Relaxed structures: Sc2Ir3Rh3B4

In Sc2Ir3Rh3B4, one Rh atom in 6 (site 1 of 3) was replaced by Pd or Pt. All runs used one cell of 24 atoms, in which the atoms and the lattice relaxed.

Sc2Ir3Rh3B4 (P2/m), relaxed in r2SCAN (our DFT code):
{"group": "P2/m", "cell": {"a": 5.36, "b": 3.046, "c": 9.342, "beta": 90.2}, "sites": [["B", "2m", 0.2489, 0, 0.5839], ["B", "2m", 0.2498, 0, 0.9178], ["Ir", "1h", 0.5, 0.5, 0.5], ["Ir", "2n", 0.2482, 0.5, 0.7507], ["Rh", "1b", 0, 0.5, 0], ["Rh", "1e", 0.5, 0.5, 0], ["Rh", "1f", 0, 0.5, 0.5], ["Sc", "2m", 0.2508, 0, 0.2512]]}

Sc2Ir3Rh3B4 (P2/m), relaxed in SOGGA11 (VASP):
{"group": "P2/m", "cell": {"a": 5.342, "b": 3.115, "c": 9.344, "beta": 90.28}, "sites": [["B", "2m", 0.2476, 0, 0.584], ["B", "2m", 0.2491, 0, 0.9181], ["Ir", "1h", 0.5, 0.5, 0.5], ["Ir", "2n", 0.2487, 0.5, 0.7509], ["Rh", "1b", 0, 0.5, 0], ["Rh", "1e", 0.5, 0.5, 0], ["Rh", "1f", 0, 0.5, 0.5], ["Sc", "2m", 0.253, 0, 0.2532]]}

Sc2Ir3Rh3B4 (P2/m), relaxed in HSE06 (our DFT code):
{"group": "P2/m", "cell": {"a": 5.448, "b": 2.91, "c": 9.504, "beta": 90.22}, "sites": [["B", "2m", 0.2474, 0, 0.5839], ["B", "2m", 0.2497, 0, 0.9185], ["Ir", "1h", 0.5, 0.5, 0.5], ["Ir", "2n", 0.2471, 0.5, 0.7508], ["Rh", "1b", 0, 0.5, 0], ["Rh", "1e", 0.5, 0.5, 0], ["Rh", "1f", 0, 0.5, 0.5], ["Sc", "2m", 0.2513, 0, 0.2526]]}

Pd substituting for Rh (site 1 of 3) in Sc2Ir3Rh3B4 (P2/m), 1 in 6, relaxed in r2SCAN (our DFT code):
{"group": "C2/m", "cell": {"a": 10.657, "b": 6.174, "c": 10.73, "beta": 119.69}, "sites": [["B", "8j", 0.084, 0.2499, 0.4167], ["B", "8j", 0.0847, 0.2474, 0.9136], ["Ir", "2c", 0, 0, 0.5], ["Ir", "2d", 0, 0.5, 0.5], ["Ir", "4i", 0.0009, 0.5, 0.2491], ["Ir", "4i", 0.0019, 0, 0.2499], ["Pd", "2b", 0, 0.5, 0], ["Rh", "2a", 0, 0, 0], ["Rh", "4i", 0.2496, 0.5, 0.9998], ["Rh", "4i", 0.2498, 0.5, 0.4995], ["Sc", "8j", 0.2438, 0.2511, 0.7431]]}

Pd substituting for Rh (site 1 of 3) in Sc2Ir3Rh3B4 (P2/m), 1 in 6, relaxed in PBEsol (our DFT code):
{"group": "C2/m", "cell": {"a": 10.6, "b": 6.16, "c": 10.671, "beta": 119.71}, "sites": [["B", "8j", 0.0841, 0.2499, 0.4166], ["B", "8j", 0.0847, 0.2476, 0.9142], ["Ir", "2c", 0, 0, 0.5], ["Ir", "2d", 0, 0.5, 0.5], ["Ir", "4i", 0.0006, 0.5, 0.2491], ["Ir", "4i", 0.0014, 0, 0.2498], ["Pd", "2b", 0, 0.5, 0], ["Rh", "2a", 0, 0, 0], ["Rh", "4i", 0.2496, 0.5, 0.9997], ["Rh", "4i", 0.2498, 0.5, 0.4996], ["Sc", "8j", 0.244, 0.2511, 0.7437]]}

Pd substituting for Rh (site 1 of 3) in Sc2Ir3Rh3B4 (P2/m), 1 in 6, relaxed in SOGGA11 (VASP):
{"group": "C2/m", "cell": {"a": 10.657, "b": 6.284, "c": 10.753, "beta": 119.64}, "sites": [["B", "8j", 0.1676, 0.25, 0.5829], ["B", "8j", 0.172, 0.253, 0.0867], ["Ir", "2c", 0, 0, 0.5], ["Ir", "2d", 0, 0.5, 0.5], ["Ir", "4i", 0.2476, 0.5, 0.2501], ["Ir", "4i", 0.2483, 0, 0.2486], ["Pd", "2a", 0, 0, 0], ["Rh", "2b", 0, 0.5, 0], ["Rh", "4i", 0.2496, 0, 0.4991], ["Rh", "4i", 0.25, 0, 0], ["Sc", "8j", 0.0004, 0.2511, 0.2581]]}

Pd substituting for Rh (site 1 of 3) in Sc2Ir3Rh3B4 (P2/m), 1 in 6, relaxed in HSE06 (our DFT code):
{"group": "C2/m", "cell": {"a": 10.719, "b": 6.028, "c": 10.787, "beta": 119.74}, "sites": [["B", "8j", 0.0854, 0.247, 0.9175], ["B", "8j", 0.0863, 0.2499, 0.4176], ["Ir", "2c", 0, 0, 0.5], ["Ir", "2d", 0, 0.5, 0.5], ["Ir", "4i", 0.0011, 0.5, 0.249], ["Ir", "4i", 0.0017, 0, 0.2497], ["Pd", "2b", 0, 0.5, 0], ["Rh", "2a", 0, 0, 0], ["Rh", "4i", 0.2496, 0.5, 0.9998], ["Rh", "4i", 0.2497, 0.5, 0.4995], ["Sc", "8j", 0.2444, 0.2509, 0.7432]]}

Pt substituting for Rh (site 1 of 3) in Sc2Ir3Rh3B4 (P2/m), 1 in 6, relaxed in r2SCAN (our DFT code):
{"group": "C2/m", "cell": {"a": 10.673, "b": 6.174, "c": 10.737, "beta": 119.78}, "sites": [["B", "8j", 0.1672, 0.2499, 0.5833], ["B", "8j", 0.1697, 0.2523, 0.0854], ["Ir", "2c", 0, 0, 0.5], ["Ir", "2d", 0, 0.5, 0.5], ["Ir", "4i", 0.2487, 0.5, 0.2496], ["Ir", "4i", 0.2494, 0, 0.25], ["Pt", "2a", 0, 0, 0], ["Rh", "2b", 0, 0.5, 0], ["Rh", "4i", 0.2492, 0.5, 0.9995], ["Rh", "4i", 0.2499, 0.5, 0.4999], ["Sc", "8j", 0.0004, 0.2511, 0.2559]]}

Pt substituting for Rh (site 1 of 3) in Sc2Ir3Rh3B4 (P2/m), 1 in 6, relaxed in PBEsol (our DFT code):
{"group": "C2/m", "cell": {"a": 10.614, "b": 6.164, "c": 10.677, "beta": 119.77}, "sites": [["B", "8j", 0.1673, 0.2499, 0.5832], ["B", "8j", 0.1696, 0.2523, 0.0852], ["Ir", "2c", 0, 0, 0.5], ["Ir", "2d", 0, 0.5, 0.5], ["Ir", "4i", 0.2488, 0.5, 0.2496], ["Ir", "4i", 0.2496, 0, 0.25], ["Pt", "2a", 0, 0, 0], ["Rh", "2b", 0, 0.5, 0], ["Rh", "4i", 0.2492, 0.5, 0.9995], ["Rh", "4i", 0.2499, 0.5, 0.4999], ["Sc", "8j", 0.0002, 0.251, 0.2555]]}

Pt substituting for Rh (site 1 of 3) in Sc2Ir3Rh3B4 (P2/m), 1 in 6, relaxed in SOGGA11 (VASP):
{"group": "C2/m", "cell": {"a": 10.67, "b": 6.281, "c": 10.744, "beta": 119.6}, "sites": [["B", "8j", 0.1675, 0.25, 0.583], ["B", "8j", 0.17, 0.2529, 0.0853], ["Ir", "2c", 0, 0, 0.5], ["Ir", "2d", 0, 0.5, 0.5], ["Ir", "4i", 0.2482, 0.5, 0.2497], ["Ir", "4i", 0.2494, 0, 0.2496], ["Pt", "2a", 0, 0, 0], ["Rh", "2b", 0, 0.5, 0], ["Rh", "4i", 0.2493, 0.5, 0.9999], ["Rh", "4i", 0.2499, 0, 0.4998], ["Sc", "8j", 0.0001, 0.2509, 0.2561]]}

Pt substituting for Rh (site 1 of 3) in Sc2Ir3Rh3B4 (P2/m), 1 in 6, relaxed in HSE06 (our DFT code):
{"group": "C2/m", "cell": {"a": 10.724, "b": 6.042, "c": 10.784, "beta": 119.77}, "sites": [["B", "8j", 0.168, 0.2531, 0.0826], ["B", "8j", 0.1684, 0.25, 0.5824], ["Ir", "2c", 0, 0, 0.5], ["Ir", "2d", 0, 0.5, 0.5], ["Ir", "4i", 0.2485, 0.5, 0.2495], ["Ir", "4i", 0.2488, 0, 0.2497], ["Pt", "2a", 0, 0, 0], ["Rh", "2b", 0, 0.5, 0], ["Rh", "4i", 0.2496, 0.5, 0.9997], ["Rh", "4i", 0.25, 0, 0.5], ["Sc", "8j", 0.0008, 0.2509, 0.256]]}
